Relaxed surfaces of Hf4N5 (I4/m)

Miller indices refer to the conventional cell with roughly a = 7.2 Å, c = 4.4 Å. A slab's termination, or an adsorbate's site, needn't be the most stable one. Unless it was free, the lattice is the bulk crystal's, which may come from another functional.

A (001) slab with F added as an adsorbate (1 F, 16 Hf and 20 N atoms), relaxed in RPBE with the first 18 atoms held:
37
Lattice="7.2308 0 0 0 7.2308 0 0 0 21.6932" pbc="T T F"
N 0 0 6.042
Hf 2.152 0.776 6.34
N 4.4 1.259 6.307
Hf 6.455 2.152 6.34
N 1.259 2.831 6.307
N 5.972 4.4 6.307
Hf 0.776 5.079 6.34
N 2.831 5.972 6.307
Hf 5.079 6.455 6.34
N 2.269 0.777 8.441
N 6.453 2.269 8.441
N 0.777 4.962 8.441
N 4.962 6.453 8.441
Hf 4.342 1.54 8.498
Hf 1.54 2.889 8.498
N 3.615 3.615 8.536
Hf 5.691 4.342 8.498
Hf 2.889 5.691 8.498
N 7.223 0.007 10.682
Hf 2.051 0.72 10.695
N 4.401 1.34 10.748
Hf 6.485 2.11 10.723
N 5.92 4.429 10.678
Hf 0.702 5.128 10.73
N 2.834 5.892 10.75
N 1.335 2.835 10.756
Hf 5.169 6.466 10.754
N 2.353 0.789 12.874
Hf 4.38 1.51 12.855
N 6.416 2.397 12.856
Hf 1.477 2.843 12.865
N 0.838 4.882 12.865
Hf 2.827 5.78 12.865
N 4.861 6.442 12.866
N 3.596 3.6 13.155
Hf 5.777 4.436 13.231
F 5.947 4.547 15.166

A (001) slab (16 Hf and 20 N atoms), relaxed in RPBE with the first 18 atoms held:
36
Lattice="7.2308 0 0 0 7.2308 0 0 0 21.6932" pbc="T T F"
N 0 0 6.042
Hf 2.152 0.776 6.34
N 4.4 1.259 6.307
Hf 6.455 2.152 6.34
N 1.259 2.831 6.307
N 5.972 4.4 6.307
Hf 0.776 5.079 6.34
N 2.831 5.972 6.307
Hf 5.079 6.455 6.34
N 2.269 0.777 8.441
N 6.453 2.269 8.441
N 0.777 4.962 8.441
N 4.962 6.453 8.441
Hf 4.342 1.54 8.498
Hf 1.54 2.889 8.498
N 3.615 3.615 8.536
Hf 5.691 4.342 8.498
Hf 2.889 5.691 8.498
Hf 2.073 0.723 10.691
N 4.392 1.347 10.75
Hf 6.507 2.071 10.691
Hf 0.724 5.158 10.692
Hf 5.16 6.506 10.692
N 0.001 7.23 10.654
N 1.349 2.838 10.75
N 5.882 4.391 10.75
N 2.839 5.882 10.75
Hf 4.39 1.463 12.847
Hf 1.464 2.84 12.846
Hf 5.767 4.387 12.847
Hf 2.842 5.768 12.846
N 2.358 0.781 12.882
N 6.448 2.354 12.881
N 0.784 4.874 12.881
N 4.877 6.444 12.88
N 3.616 3.613 13.146
